Relaxed structures from a DFT study of interstitial H in amorphous In-Zn oxide (In:Zn = 2:1)

They can include metastable forms and reference structures, such as a clean host or a free molecule. Learned potentials proposed many of the starting structures, and made any amorphous part.

A periodic cell (HIn48O96Zn24, charge -1), relaxed in r2SCAN:
169
Lattice="13.0111 0 0 0 13.0111 0 0 0 13.0111" pbc="T T T"
O 4.933 6.233 0.13
O 8.181 6.53 0.246
In 12.123 8.121 0.181
In 1.91 9.634 0.259
O 7.864 2.782 0.407
Zn 1.647 6.369 0.352
O 5.623 8.97 0.392
O 4.163 3.574 0.463
In 11.93 4.055 0.591
O 11.035 1.984 0.744
In 2.086 3.081 0.87
In 2.076 12.815 0.859
O 12.733 6.034 0.968
Zn 5.982 3.018 1.122
O 6.706 11.391 1.112
O 2.731 7.936 1.168
O 10.713 11.161 1.244
O 9.931 4.524 1.347
O 0.078 12.617 1.277
Zn 6.638 0.253 1.401
In 6.449 7.157 1.393
O 3.145 11.109 1.364
Zn 5.019 10.456 1.462
O 0.337 9.406 1.616
In 9.299 9.542 1.588
O 2.217 5.058 1.829
O 10.776 8.078 1.755
In 9.286 2.492 1.942
O 6.375 4.886 1.875
In 9.533 6.446 1.969
O 2.475 1.426 2.095
O 0.23 3.228 2.125
In 4.245 5.329 2.1
O 8.329 0.634 2.479
In 12.347 1.337 2.475
Zn 9.63 12.283 2.482
O 8.046 7.89 2.628
O 5.901 1.638 2.674
In 12.408 10.963 2.69
Zn 0.449 5.253 2.778
Zn 1.602 8.27 2.766
O 4.983 7.137 2.938
O 8.983 10.602 3.348
In 3.988 1.878 3.424
O 5.056 10.387 3.396
Zn 3.048 11.197 3.375
O 11.3 12.604 3.434
O 10.663 2.203 3.598
O 8.244 3.417 3.708
Zn 6.596 4.555 3.739
O 1.117 11.724 3.816
O 4.583 3.971 3.868
O 0.777 6.944 3.878
In 7.051 10.552 3.873
O 10.024 6.056 3.951
O 2.557 9.364 4.048
O 3.737 12.917 4.236
In 7.391 1.509 4.334
O 12.319 4.739 4.378
In 4.575 8.563 4.418
O 12.113 9.385 4.4
In 10.274 4.035 4.527
In 11.72 7.168 4.602
Zn 8.103 7.4 4.609
O 12.956 1.39 4.654
O 2.551 2.357 4.898
O 6.785 8.841 5.127
O 6.764 12.296 5.054
In 1.721 0.392 5.223
In 10.908 0.587 5.193
In 0.676 3.356 5.176
O 6.945 5.864 5.155
In 1.013 10.241 5.349
Zn 10.497 9.744 5.526
O 9.682 7.953 5.678
O 8.905 1.086 5.772
In 1.802 6.772 5.781
O 6.371 2.632 5.866
In 3.942 3.798 5.923
O 3.866 7.256 5.889
In 4.688 11.999 5.853
O 10.027 11.52 6.049
O 2.039 4.763 6.075
O 4.605 9.982 6.27
O 2.511 11.694 6.265
H 12.814 11.298 6.372
O 9.591 3.791 6.482
In 7.572 4.387 6.524
O 12.699 6.779 6.507
Zn 5.711 6.644 6.707
O 1.486 8.724 6.685
In 8.185 12.282 6.679
O 12.595 3.345 6.968
Zn 6.365 9.408 6.972
O 11.161 0.591 7.284
O 1.372 0.961 7.308
O 5.156 4.884 7.299
O 3.976 2.365 7.442
O 11.165 9.309 7.446
In 3.407 8.744 7.625
O 5.494 12.869 7.554
In 9.545 7.465 7.708
Zn 12.825 8.419 7.682
In 9.458 2.105 7.847
In 12.44 5.161 7.769
O 7.742 6.218 7.785
In 11.388 11.438 7.798
In 5.917 1.94 7.897
O 7.393 10.703 7.923
O 5.405 8.113 8.076
In 12.64 1.691 8.248
In 2.064 12.176 8.225
O 7.556 3.26 8.413
O 8.258 0.405 8.471
O 10.693 5.935 8.482
O 2.638 6.853 8.533
Zn 3.903 5.348 8.746
Zn 2.719 2.089 8.784
O 2.618 10.258 8.988
O 0.119 11.901 8.996
In 6.337 12.167 9.314
O 10.939 2.406 9.35
In 7.166 5.076 9.511
Zn 8.447 10.065 9.472
O 10.265 11.125 9.526
O 9.425 8.419 9.57
O 0.032 8.6 9.594
O 0.96 2.341 9.723
O 2.828 0.322 9.811
O 0.084 5.502 9.798
O 5.84 1.184 9.99
O 3.41 3.809 9.993
Zn 5.389 7.891 10.023
O 5.331 5.942 10.069
Zn 9.316 12.653 10.131
In 1.681 7.313 10.327
Zn 11.077 9.165 10.358
In 0.536 10.478 10.418
In 10.976 5.682 10.502
In 1.42 4.133 10.701
O 8.763 5.713 10.721
O 6.914 8.792 10.712
Zn 3.584 10.384 10.66
O 7.756 11.527 10.68
O 3.63 8.446 10.938
Zn 1.102 0.823 11.009
O 5.064 11.515 11.016
O 9.101 1.11 11.299
O 6.691 3.919 11.316
In 4.288 0.51 11.364
O 12.309 0.315 11.511
In 7.204 1.859 11.501
In 10.999 1.942 11.472
In 8.611 7.731 11.494
In 4.554 4.742 11.683
O 2.443 5.741 11.667
O 10.845 7.431 11.65
O 10.703 4.059 11.797
O 1.996 11.089 11.803
O 12.029 10.128 11.858
O 0.949 8.048 12.168
In 6.814 10.383 12.193
O 2.522 1.13 12.359
O 0.599 3.376 12.428
In 8.522 4.575 12.541
Zn 4.126 7.885 12.71
O 8.662 9.453 12.69
O 5.76 1.053 12.811
Zn 11.803 11.905 12.766

A periodic cell (HIn48O96Zn24, charge -1), relaxed in HSE06:
169
Lattice="13.0111 0 0 0 13.0111 0 0 0 13.0111" pbc="T T T"
O 4.937 6.237 0.14
In 12.116 8.131 0.14
O 8.183 6.533 0.246
In 1.891 9.65 0.275
O 7.87 2.803 0.408
Zn 1.641 6.379 0.362
O 5.646 8.968 0.411
O 4.149 3.601 0.452
In 11.941 4.046 0.574
O 11.024 1.998 0.745
In 2.096 3.115 0.894
In 2.083 12.852 0.919
O 12.727 6.023 0.959
O 6.646 11.45 0.991
Zn 5.967 3.021 1.114
O 2.716 7.963 1.17
O 10.723 11.163 1.249
O 9.942 4.54 1.33
O 0.087 12.648 1.298
Zn 6.64 0.286 1.38
In 6.459 7.153 1.4
Zn 5.026 10.482 1.444
O 3.128 11.13 1.365
O 0.317 9.43 1.616
In 9.304 9.543 1.56
O 10.762 8.083 1.685
O 2.227 5.073 1.849
In 9.287 2.515 1.939
O 6.354 4.884 1.889
In 9.555 6.45 1.967
O 2.523 1.472 2.095
O 0.225 3.224 2.11
In 4.249 5.335 2.105
O 8.331 0.661 2.466
In 12.325 1.358 2.476
Zn 9.618 12.291 2.471
O 8.069 7.852 2.635
O 5.9 1.643 2.695
In 12.412 10.991 2.691
Zn 0.433 5.248 2.775
Zn 1.571 8.29 2.769
O 4.986 7.136 2.934
O 8.899 10.622 3.26
O 5.073 10.373 3.374
Zn 3.053 11.198 3.38
O 11.288 12.614 3.428
In 3.999 1.875 3.46
O 10.662 2.22 3.597
O 8.257 3.429 3.703
Zn 6.59 4.551 3.749
O 1.113 11.724 3.825
O 4.571 3.962 3.891
O 10.077 6.072 3.946
O 0.77 6.941 3.881
In 7.035 10.535 3.933
O 2.552 9.372 4.041
In 7.416 1.524 4.324
O 3.738 12.915 4.254
O 12.328 4.712 4.391
In 4.559 8.568 4.393
O 12.117 9.36 4.419
In 10.276 4.043 4.532
In 11.745 7.163 4.633
Zn 8.121 7.395 4.621
O 12.956 1.389 4.654
O 2.54 2.343 4.918
O 6.784 8.82 5.135
O 6.759 12.269 5.093
In 1.708 0.389 5.242
In 10.921 0.583 5.187
In 0.67 3.345 5.2
O 6.969 5.848 5.172
In 1.015 10.247 5.353
Zn 10.555 9.704 5.623
O 8.922 1.055 5.739
In 1.807 6.772 5.758
O 9.685 7.926 5.756
O 6.402 2.6 5.874
In 3.912 3.802 5.929
O 3.856 7.265 5.859
In 4.678 12.002 5.872
O 2.031 4.771 6.058
O 10.038 11.497 6.06
O 4.599 9.981 6.239
H 12.838 11.335 6.346
O 2.508 11.71 6.275
O 9.563 3.764 6.467
In 7.549 4.363 6.539
O 12.721 6.774 6.521
Zn 5.684 6.635 6.671
O 1.507 8.717 6.656
In 8.21 12.27 6.669
O 12.615 3.366 6.999
Zn 6.346 9.415 6.969
O 11.18 0.595 7.264
O 1.355 0.952 7.325
O 5.134 4.887 7.271
O 3.979 2.398 7.46
O 11.247 9.355 7.494
In 3.412 8.74 7.606
O 5.438 12.872 7.577
In 9.497 7.366 7.74
Zn 12.876 8.422 7.696
In 9.451 2.097 7.83
In 12.478 5.178 7.793
O 7.735 6.157 7.816
In 11.404 11.465 7.809
In 5.906 1.925 7.894
O 7.376 10.718 7.905
O 5.4 8.103 8.053
In 2.065 12.172 8.237
In 12.634 1.707 8.253
O 8.254 0.411 8.433
O 7.535 3.244 8.418
O 10.71 5.899 8.493
O 2.654 6.866 8.551
Zn 3.911 5.344 8.749
Zn 2.711 2.078 8.788
O 2.664 10.258 8.947
O 0.134 11.868 9.002
O 10.911 2.348 9.344
In 6.316 12.162 9.302
Zn 8.457 10.074 9.434
In 7.171 5.044 9.537
O 9.407 8.41 9.537
O 10.255 11.141 9.51
O 0.082 8.584 9.608
O 0.949 2.348 9.731
O 2.829 0.326 9.807
O 0.08 5.48 9.809
O 5.847 1.173 9.99
O 3.399 3.828 10.011
Zn 5.393 7.872 10.005
O 5.344 5.921 10.071
Zn 9.274 12.66 10.111
Zn 11.072 9.162 10.306
In 1.732 7.332 10.352
In 0.526 10.458 10.425
In 10.982 5.669 10.509
Zn 3.576 10.373 10.647
O 7.735 11.507 10.643
In 1.424 4.138 10.709
O 8.769 5.705 10.732
O 6.913 8.763 10.721
Zn 1.098 0.843 11.031
O 3.651 8.439 10.952
O 5.054 11.518 10.987
O 9.071 1.109 11.299
O 6.696 3.922 11.33
In 4.291 0.496 11.359
O 12.294 0.332 11.525
In 7.19 1.874 11.5
In 10.963 1.928 11.47
In 8.614 7.729 11.488
O 10.845 7.433 11.612
In 4.542 4.764 11.69
O 2.437 5.754 11.674
O 10.722 4.044 11.786
O 12.01 10.124 11.836
O 1.991 11.033 11.777
O 0.948 8.058 12.179
In 6.814 10.368 12.166
O 2.533 1.071 12.366
O 0.64 3.387 12.442
In 8.52 4.586 12.552
Zn 4.138 7.9 12.742
O 8.656 9.449 12.678
O 5.74 1.111 12.8
Zn 11.802 11.904 12.764

A periodic cell (HIn48O96Zn24, charge +1), relaxed in r2SCAN:
169
Lattice="13.0111 0 0 0 13.0111 0 0 0 13.0111" pbc="T T T"
O 4.947 6.23 0.129
In 12.131 8.162 0.144
O 8.195 6.535 0.261
In 1.993 9.652 0.301
Zn 1.644 6.342 0.363
O 5.583 8.999 0.364
O 7.851 2.755 0.461
O 4.146 3.579 0.526
In 11.908 4.073 0.655
In 2.04 12.821 0.701
O 11.011 2.031 0.832
O 12.746 6.072 0.934
In 2.048 3.194 1.002
O 2.703 7.886 1.121
Zn 5.982 3.04 1.197
O 6.833 11.308 1.247
O 10.667 11.165 1.326
O 0.066 12.634 1.282
Zn 6.638 0.203 1.429
In 6.458 7.193 1.377
O 3.174 11.178 1.362
O 9.925 4.547 1.453
Zn 5.04 10.482 1.48
O 0.353 9.437 1.584
In 9.295 9.547 1.609
O 10.794 8.09 1.745
O 2.52 1.409 1.939
O 6.404 4.913 1.878
O 2.208 5.127 1.924
In 9.256 2.502 2.022
In 9.53 6.487 1.997
In 4.26 5.362 2.11
O 0.214 3.293 2.263
O 8.323 0.615 2.544
In 12.329 1.348 2.484
O 8.043 7.973 2.615
Zn 9.626 12.285 2.568
O 5.896 1.61 2.673
Zn 1.585 8.281 2.733
In 12.434 11 2.685
Zn 0.382 5.371 2.793
O 5 7.175 2.913
In 3.966 1.858 3.373
O 5.073 10.412 3.414
Zn 3.037 11.265 3.353
O 9.096 10.539 3.524
O 11.293 12.628 3.496
O 10.665 2.287 3.661
Zn 6.591 4.591 3.743
O 8.193 3.4 3.768
O 4.587 3.961 3.841
In 7.075 10.545 3.84
O 0.718 7.02 3.879
O 2.586 9.395 3.949
O 1.078 11.757 3.871
O 9.862 6.201 4.061
O 3.736 12.939 4.249
In 7.349 1.459 4.372
O 12.192 4.894 4.413
In 4.586 8.582 4.407
O 12.09 9.46 4.387
In 10.172 4.124 4.572
Zn 8.175 7.401 4.644
O 12.942 1.428 4.665
In 11.677 7.241 4.7
O 2.49 2.383 4.812
In 0.589 3.423 5.057
O 6.873 8.837 5.119
Zn 10.305 9.929 5.115
O 6.778 12.249 5.102
In 1.72 0.429 5.25
In 10.909 0.721 5.201
O 6.972 5.857 5.182
In 1.06 10.211 5.299
In 1.851 6.787 5.688
O 8.893 1.031 5.792
O 3.935 7.19 5.826
O 6.296 2.534 5.888
In 3.868 3.797 5.862
O 9.846 8.104 5.89
In 4.688 11.967 5.857
O 1.976 4.788 5.967
O 2.52 11.69 6.222
O 4.625 9.942 6.269
O 10.124 11.432 6.252
O 9.492 3.751 6.51
In 7.452 4.279 6.522
O 12.701 7.001 6.578
O 1.692 8.676 6.555
Zn 5.692 6.577 6.667
In 8.246 12.217 6.692
Zn 6.392 9.368 6.944
O 12.666 3.49 6.964
O 12.981 10.637 7.12
O 11.165 0.688 7.302
O 1.2 0.829 7.336
O 5.118 4.805 7.262
O 3.845 2.361 7.39
Zn 0.065 8.679 7.639
In 3.478 8.655 7.642
O 5.367 12.851 7.636
In 9.416 7.157 7.715
In 12.623 5.328 7.781
O 7.656 6.063 7.819
In 5.773 1.946 7.92
In 9.375 2.096 7.916
O 7.367 10.684 7.925
In 11.426 11.689 7.953
O 5.463 8.046 8.055
In 1.743 11.877 8.115
In 12.578 1.886 8.248
O 7.468 3.169 8.443
O 8.325 0.294 8.513
O 10.743 5.795 8.469
O 2.619 6.765 8.51
Zn 2.54 1.899 8.613
H 4.008 12.986 8.667
Zn 3.9 5.252 8.757
O 2.501 10.08 9.007
O 3.249 0.072 9.303
In 6.442 12.164 9.314
O 10.872 2.452 9.404
O 9.469 8.355 9.421
Zn 8.367 9.927 9.447
O 12.861 8.586 9.506
O 10.305 11.005 9.515
O 0.216 12.085 9.524
In 7.144 4.968 9.575
O 0.981 2.178 9.765
O 0.143 5.434 9.854
O 5.833 1.148 10.004
O 3.427 3.764 10.045
Zn 5.452 7.815 10.006
O 5.322 5.874 10.067
Zn 9.36 12.544 10.224
In 1.706 7.221 10.318
Zn 11.033 9.137 10.349
In 10.988 5.607 10.496
In 0.553 10.268 10.567
Zn 3.606 10.31 10.592
O 8.759 5.665 10.728
O 6.984 8.729 10.684
O 7.809 11.425 10.692
In 1.455 3.993 10.76
Zn 0.749 0.533 10.899
O 3.69 8.367 10.871
O 5.104 11.426 10.969
In 4.288 0.385 11.313
O 9.018 1.048 11.317
O 6.67 3.881 11.393
In 10.845 1.978 11.547
In 8.666 7.687 11.487
O 11.992 0.293 11.614
In 7.144 1.818 11.569
O 10.858 7.391 11.614
In 4.538 4.714 11.714
O 2.411 5.699 11.708
O 2.067 11.042 11.803
O 10.665 4.072 11.881
O 11.928 10.087 11.918
O 2.392 0.864 11.98
O 0.958 8.229 12.007
In 6.838 10.33 12.205
O 0.597 3.361 12.524
In 8.483 4.571 12.605
Zn 4.128 7.858 12.662
O 8.682 9.412 12.696
O 5.719 0.913 12.822
Zn 11.655 11.858 12.802

A periodic cell (HIn48O96Zn24, charge +1), relaxed in HSE06:
169
Lattice="13.0111 0 0 0 13.0111 0 0 0 13.0111" pbc="T T T"
O 4.947 6.236 0.139
In 12.123 8.16 0.134
O 8.186 6.531 0.264
In 1.952 9.66 0.306
Zn 1.634 6.362 0.369
O 5.611 8.991 0.379
O 7.856 2.77 0.451
O 4.131 3.607 0.511
In 11.916 4.064 0.623
In 2.05 12.854 0.747
O 11.001 2.039 0.826
O 12.733 6.056 0.941
In 2.053 3.225 1.004
O 2.688 7.923 1.132
O 6.769 11.378 1.097
Zn 5.963 3.034 1.171
O 10.668 11.163 1.348
O 0.082 12.661 1.317
Zn 6.635 0.243 1.401
O 9.928 4.555 1.411
In 6.458 7.186 1.387
O 3.152 11.188 1.361
Zn 5.049 10.502 1.462
O 0.331 9.457 1.594
In 9.298 9.537 1.608
O 10.779 8.085 1.704
O 2.554 1.452 1.937
O 6.381 4.903 1.887
O 2.215 5.14 1.934
In 9.256 2.515 2.003
In 9.544 6.48 1.984
In 4.263 5.357 2.109
O 0.206 3.291 2.221
O 8.326 0.631 2.535
In 12.317 1.371 2.475
O 8.06 7.936 2.62
Zn 9.612 12.279 2.586
O 5.894 1.615 2.689
Zn 1.551 8.294 2.742
In 12.429 11.021 2.698
Zn 0.37 5.352 2.796
O 5 7.162 2.916
In 3.971 1.851 3.396
O 5.117 10.373 3.388
Zn 3.032 11.259 3.352
O 9.056 10.522 3.506
O 11.283 12.639 3.506
O 10.668 2.301 3.643
Zn 6.587 4.566 3.744
O 8.214 3.4 3.751
O 4.578 3.942 3.855
O 0.701 7.013 3.891
O 2.577 9.404 3.948
In 7.071 10.495 3.943
O 1.062 11.752 3.894
O 9.918 6.184 4.036
O 3.738 12.923 4.252
In 7.373 1.473 4.358
O 12.216 4.85 4.443
In 4.558 8.577 4.382
O 12.086 9.449 4.396
In 10.184 4.122 4.565
Zn 8.188 7.365 4.642
O 12.95 1.445 4.655
In 11.69 7.225 4.733
O 2.5 2.358 4.842
In 0.608 3.411 5.113
Zn 10.301 9.895 5.12
O 6.77 12.22 5.131
In 1.709 0.42 5.249
In 10.921 0.763 5.178
O 6.994 5.826 5.187
O 6.88 8.79 5.161
In 1.055 10.212 5.309
In 1.844 6.778 5.681
O 8.907 0.995 5.757
O 3.918 7.205 5.807
O 6.344 2.525 5.897
In 3.873 3.798 5.868
O 2.003 4.791 5.943
O 9.857 8.052 5.9
In 4.676 11.97 5.871
O 4.619 9.945 6.237
O 2.51 11.697 6.223
O 10.074 11.352 6.294
O 9.494 3.717 6.49
In 7.464 4.278 6.539
O 1.688 8.664 6.536
Zn 5.679 6.58 6.636
O 12.713 6.978 6.602
In 8.243 12.214 6.692
O 12.721 3.489 7.022
Zn 6.367 9.375 6.961
O 12.981 10.631 7.124
O 5.113 4.822 7.245
O 11.186 0.661 7.259
O 1.202 0.825 7.33
O 3.873 2.398 7.415
In 3.471 8.657 7.62
O 5.351 12.859 7.636
In 9.419 7.149 7.735
Zn 0.093 8.674 7.658
In 12.61 5.324 7.814
O 7.68 6.045 7.831
In 5.789 1.939 7.913
In 9.372 2.085 7.902
O 7.343 10.696 7.929
In 11.412 11.671 7.921
O 5.44 8.043 8.046
In 1.748 11.879 8.117
In 12.578 1.854 8.253
O 7.471 3.173 8.445
O 8.318 0.307 8.484
O 10.738 5.791 8.492
O 2.623 6.792 8.538
Zn 2.537 1.891 8.591
H 4.007 12.999 8.666
Zn 3.914 5.266 8.761
O 2.535 10.09 8.965
O 3.249 0.082 9.295
In 6.42 12.16 9.309
O 10.86 2.366 9.385
O 9.466 8.363 9.414
Zn 8.357 9.927 9.437
O 12.878 8.62 9.524
O 10.323 11.023 9.508
O 0.23 12.105 9.515
In 7.158 4.97 9.583
O 0.983 2.192 9.756
O 0.131 5.434 9.867
O 5.843 1.143 9.993
Zn 5.447 7.816 10.002
O 3.423 3.801 10.064
O 5.345 5.874 10.072
Zn 9.331 12.55 10.196
Zn 11.03 9.144 10.346
In 1.745 7.246 10.35
In 10.989 5.623 10.514
In 0.522 10.309 10.561
Zn 3.591 10.312 10.586
O 8.763 5.672 10.743
O 6.989 8.722 10.689
O 7.794 11.42 10.666
In 1.457 4.011 10.752
Zn 0.758 0.557 10.907
O 3.695 8.375 10.897
O 5.092 11.443 10.943
In 4.302 0.393 11.308
O 9.002 1.052 11.309
O 6.684 3.89 11.387
In 10.827 1.96 11.539
In 8.657 7.689 11.501
O 12.006 0.308 11.643
In 7.142 1.839 11.55
O 10.845 7.401 11.61
In 4.529 4.742 11.715
O 2.408 5.712 11.714
O 10.685 4.053 11.85
O 2.053 10.99 11.782
O 11.934 10.091 11.924
O 2.409 0.803 11.992
O 0.943 8.186 12.045
In 6.844 10.332 12.192
O 0.629 3.374 12.516
In 8.482 4.578 12.604
Zn 4.134 7.878 12.701
O 8.675 9.409 12.708
O 5.699 1.001 12.804
Zn 11.655 11.86 12.819

A periodic cell (HIn48O96Zn24, charge +1), relaxed in r2SCAN:
169
Lattice="13.0111 0 0 0 13.0111 0 0 0 13.0111" pbc="T T T"
O 4.949 6.225 0.12
In 12.151 8.165 0.117
O 8.198 6.501 0.226
O 5.579 8.993 0.339
In 1.998 9.682 0.301
O 7.87 2.752 0.432
Zn 1.678 6.304 0.379
O 4.199 3.562 0.521
In 11.947 4.059 0.585
O 11.055 1.976 0.749
In 2.087 12.829 0.835
In 2.108 3.098 0.922
O 12.774 6.076 0.879
O 2.687 7.892 1.09
Zn 6.024 3.035 1.2
O 10.709 11.177 1.279
O 6.843 11.267 1.347
O 0.082 12.631 1.274
Zn 6.653 0.187 1.429
O 9.963 4.527 1.383
In 6.467 7.167 1.361
O 3.186 11.157 1.393
Zn 5.033 10.433 1.487
O 0.352 9.44 1.568
In 9.332 9.542 1.575
O 10.811 8.07 1.714
O 6.404 4.912 1.888
O 2.229 5.059 1.879
In 9.293 2.485 1.966
In 9.54 6.464 1.955
O 2.434 1.42 2.119
In 4.266 5.342 2.114
O 0.215 3.285 2.174
O 8.341 0.617 2.506
In 12.365 1.356 2.482
Zn 9.646 12.283 2.511
O 8.059 7.944 2.58
O 5.882 1.608 2.665
Zn 1.583 8.287 2.72
In 12.429 10.983 2.7
Zn 0.408 5.315 2.758
O 4.987 7.181 2.881
In 3.972 1.882 3.435
O 5.024 10.41 3.419
Zn 3.05 11.236 3.395
O 9.102 10.53 3.459
O 11.301 12.629 3.474
O 10.677 2.277 3.61
O 8.214 3.401 3.72
In 7.062 10.588 3.73
Zn 6.596 4.582 3.751
O 0.729 6.987 3.835
O 4.576 3.975 3.872
O 1.088 11.749 3.885
O 9.89 6.184 4.013
O 2.563 9.367 3.982
In 7.349 1.473 4.338
O 3.709 12.946 4.282
O 12.217 4.861 4.374
In 4.6 8.573 4.399
O 12.066 9.454 4.365
In 10.19 4.115 4.536
In 11.681 7.245 4.642
Zn 8.165 7.419 4.607
O 12.947 1.432 4.661
O 2.495 2.398 4.892
O 6.758 12.273 4.988
In 0.599 3.424 5.09
O 6.854 8.875 5.053
Zn 10.255 9.915 5.065
In 10.877 0.719 5.164
O 6.977 5.872 5.169
In 1.713 0.429 5.279
In 1.069 10.234 5.345
In 1.853 6.808 5.654
O 8.866 1.044 5.782
O 3.938 7.19 5.814
O 9.809 8.09 5.849
O 6.292 2.573 5.852
In 3.856 3.805 5.913
In 4.681 11.98 5.864
O 1.953 4.815 6.04
O 9.973 11.42 6.183
O 4.607 9.957 6.282
O 2.506 11.716 6.317
O 9.509 3.748 6.473
In 7.475 4.284 6.5
O 12.683 7.012 6.526
O 1.686 8.671 6.583
Zn 5.692 6.575 6.663
In 8.098 12.252 6.678
O 12.61 3.492 6.948
Zn 6.394 9.362 6.895
O 12.906 10.613 7.078
O 11.175 0.658 7.244
O 5.119 4.812 7.281
O 1.2 0.847 7.374
O 3.863 2.324 7.416
O 5.641 12.868 7.485
Zn 0.011 8.685 7.608
In 3.472 8.677 7.643
In 12.638 5.343 7.738
In 9.421 7.154 7.687
O 7.659 6.059 7.8
In 11.285 11.618 7.83
In 5.802 1.935 7.901
In 9.383 2.072 7.864
O 7.331 10.662 7.929
O 5.46 8.056 8.039
In 12.574 1.881 8.223
In 1.785 12.011 8.247
O 7.492 3.164 8.411
O 10.751 5.786 8.435
O 8.349 0.297 8.511
O 2.661 6.796 8.519
Zn 2.618 1.913 8.715
Zn 3.929 5.283 8.778
O 2.408 10.14 9.058
In 6.359 12.138 9.308
O 10.867 2.364 9.378
O 9.456 8.336 9.405
Zn 8.336 9.915 9.432
O 12.928 11.934 9.432
O 12.823 8.559 9.474
O 10.225 10.979 9.471
In 7.164 4.956 9.55
O 0.948 2.351 9.722
O 2.751 0.208 9.777
O 0.159 5.519 9.814
O 5.822 1.14 9.986
Zn 5.451 7.83 9.99
O 3.454 3.786 10.062
O 5.362 5.887 10.082
Zn 9.295 12.535 10.167
H 12.562 12.512 10.206
In 1.7 7.252 10.29
Zn 11.009 9.175 10.316
In 11.007 5.638 10.465
In 0.587 10.186 10.571
Zn 3.56 10.358 10.625
In 1.471 4.11 10.728
O 8.786 5.657 10.697
O 6.987 8.729 10.676
O 7.749 11.439 10.69
O 3.694 8.414 10.853
O 5.063 11.448 10.964
Zn 1.162 0.891 11.051
In 4.275 0.427 11.319
O 9.098 0.994 11.358
O 6.71 3.84 11.351
O 12.314 0.296 11.461
In 7.197 1.769 11.546
In 10.947 1.918 11.495
In 8.668 7.676 11.467
O 10.864 7.407 11.6
In 4.596 4.694 11.714
O 2.433 5.767 11.691
O 10.723 4.042 11.804
O 2.015 11.134 11.841
O 0.967 8.333 11.941
O 11.919 10.124 11.878
In 6.833 10.318 12.2
O 2.583 1.152 12.356
O 0.638 3.349 12.457
In 8.539 4.542 12.549
Zn 4.118 7.842 12.633
O 8.675 9.403 12.681
O 5.79 0.849 12.797
Zn 11.813 11.886 12.793
